Relaxed structures from a DFT study of the reaction GeH2(g) + Cl* → GeH2Cl* (insertion in a surface bond) at a surface Si atom on Cl-covered Si(110)

They can include metastable forms and reference structures, such as a clean host or a free molecule. Learned potentials proposed many of the starting structures, and made any amorphous part.

A slab (Cl12GeH14Si60), relaxed in r2SCAN+rVV10 with the first 24 atoms held:
87
Lattice="11.5311 0 0 0 10.8716 0 0 0 25" pbc="T T F"
H 0 0.499 6
H 3.844 0.499 6
H 7.687 0.499 6
H 1.922 3.578 6
H 5.766 3.578 6
H 9.609 3.578 6
H 0 5.934 6
H 3.844 5.934 6
H 7.687 5.934 6
H 1.922 9.014 6
H 5.766 9.014 6
H 9.609 9.014 6
Si 0 1.359 7.217
Si 3.844 1.359 7.217
Si 7.687 1.359 7.217
Si 1.922 2.718 7.217
Si 5.766 2.718 7.217
Si 9.609 2.718 7.217
Si 0 6.795 7.217
Si 3.844 6.795 7.217
Si 7.687 6.795 7.217
Si 1.922 8.154 7.217
Si 5.766 8.154 7.217
Si 9.609 8.154 7.217
Si 0 0.003 9.141
Si 3.844 0.002 9.139
Si 7.687 0.002 9.139
Si 1.922 4.081 9.12
Si 5.766 4.083 9.117
Si 9.609 4.081 9.12
Si 0 5.437 9.138
Si 3.843 5.439 9.141
Si 7.688 5.439 9.141
Si 1.922 9.517 9.119
Si 5.766 9.516 9.121
Si 9.609 9.517 9.12
Si 1.921 2.716 11.027
Si 5.765 2.714 11.018
Si 9.609 2.716 11.026
Si 1.921 8.149 11.022
Si 5.766 8.149 11.026
Si 9.611 8.149 11.023
Si 0 1.366 11.07
Si 3.843 1.366 11.065
Si 7.688 1.366 11.065
Si 0 6.798 11.064
Si 3.844 6.8 11.07
Si 7.687 6.8 11.071
Si 1.921 4.099 12.913
Si 5.765 4.102 12.9
Si 9.61 4.1 12.912
Si 1.917 9.533 12.905
Si 5.765 9.53 12.911
Si 9.614 9.533 12.906
Si 0 5.43 12.99
Si 3.841 5.429 12.999
Si 7.689 5.429 12.998
Si 0 10.868 12.995
Si 3.842 10.856 12.981
Si 7.689 10.856 12.982
Si 5.763 2.671 14.723
Si 1.92 2.715 14.774
Si 9.608 2.716 14.773
Si 5.766 8.148 14.775
Si 1.922 8.15 14.764
Si 9.612 8.15 14.767
Si 3.831 1.405 14.855
Si 7.696 1.406 14.855
Si 11.529 1.421 14.873
Si 0.001 6.855 14.861
Si 3.842 6.858 14.873
Si 7.69 6.859 14.87
Cl 5.767 3.808 16.461
Cl 1.918 9.182 16.529
Cl 5.767 9.165 16.547
Cl 9.612 9.177 16.535
Cl 1.953 3.718 16.554
Cl 9.579 3.721 16.552
Cl 3.866 0.832 16.827
Cl 7.665 0.831 16.825
Cl 11.527 0.831 16.841
Cl 0.004 6.241 16.82
Cl 3.836 6.266 16.84
Cl 7.694 6.268 16.838
Ge 5.694 2.983 19.036
H 4.413 3.92 19.037
H 6.659 4.241 19.144

A slab (Cl12GeH14Si60), relaxed in r2SCAN+rVV10 with the first 24 atoms held:
87
Lattice="11.5311 0 0 0 10.8716 0 0 0 25" pbc="T T F"
H 0 0.499 6
H 3.844 0.499 6
H 7.687 0.499 6
H 1.922 3.578 6
H 5.766 3.578 6
H 9.609 3.578 6
H 0 5.934 6
H 3.844 5.934 6
H 7.687 5.934 6
H 1.922 9.014 6
H 5.766 9.014 6
H 9.609 9.014 6
Si 0 1.359 7.217
Si 3.844 1.359 7.217
Si 7.687 1.359 7.217
Si 1.922 2.718 7.217
Si 5.766 2.718 7.217
Si 9.609 2.718 7.217
Si 0 6.795 7.217
Si 3.844 6.795 7.217
Si 7.687 6.795 7.217
Si 1.922 8.154 7.217
Si 5.766 8.154 7.217
Si 9.609 8.154 7.217
Si 0 0.003 9.142
Si 3.844 0.002 9.14
Si 7.687 0.002 9.139
Si 1.922 4.081 9.119
Si 5.766 4.084 9.115
Si 9.609 4.081 9.12
Si 0 5.437 9.139
Si 3.843 5.439 9.141
Si 7.688 5.439 9.142
Si 1.922 9.517 9.119
Si 5.766 9.516 9.121
Si 9.609 9.517 9.119
Si 1.922 2.716 11.024
Si 5.766 2.715 11.015
Si 9.609 2.716 11.026
Si 1.921 8.149 11.022
Si 5.765 8.149 11.026
Si 9.61 8.148 11.021
Si 0 1.366 11.07
Si 3.844 1.365 11.067
Si 7.688 1.365 11.066
Si 0 6.799 11.066
Si 3.843 6.8 11.07
Si 7.687 6.799 11.074
Si 1.921 4.099 12.909
Si 5.766 4.103 12.895
Si 9.61 4.101 12.911
Si 1.92 9.533 12.905
Si 5.765 9.529 12.913
Si 9.614 9.534 12.903
Si 0.001 5.43 12.992
Si 3.842 5.428 12.997
Si 7.689 5.43 13.004
Si 0 10.867 12.995
Si 3.843 10.858 12.987
Si 7.689 10.855 12.983
Si 5.758 2.671 14.715
Si 1.916 2.716 14.77
Si 9.606 2.716 14.771
Si 5.767 8.147 14.778
Si 1.925 8.151 14.766
Si 9.614 8.153 14.763
Si 3.827 1.408 14.864
Si 7.693 1.408 14.854
Si 11.527 1.421 14.871
Si 0.003 6.859 14.863
Si 3.844 6.854 14.872
Si 7.694 6.861 14.88
Cl 1.941 3.73 16.541
Cl 9.585 3.734 16.543
Cl 5.822 3.828 16.452
Cl 1.93 9.19 16.527
Cl 5.756 9.17 16.547
Cl 9.619 9.193 16.524
Cl 0.004 0.842 16.843
Cl 7.666 0.836 16.823
Cl 3.869 0.853 16.836
Cl 0.001 6.256 16.826
Cl 3.834 6.268 16.843
Cl 7.711 6.299 16.857
H 4.065 3.439 18.936
H 5.842 2.026 19.052
Ge 5.634 3.593 19.087
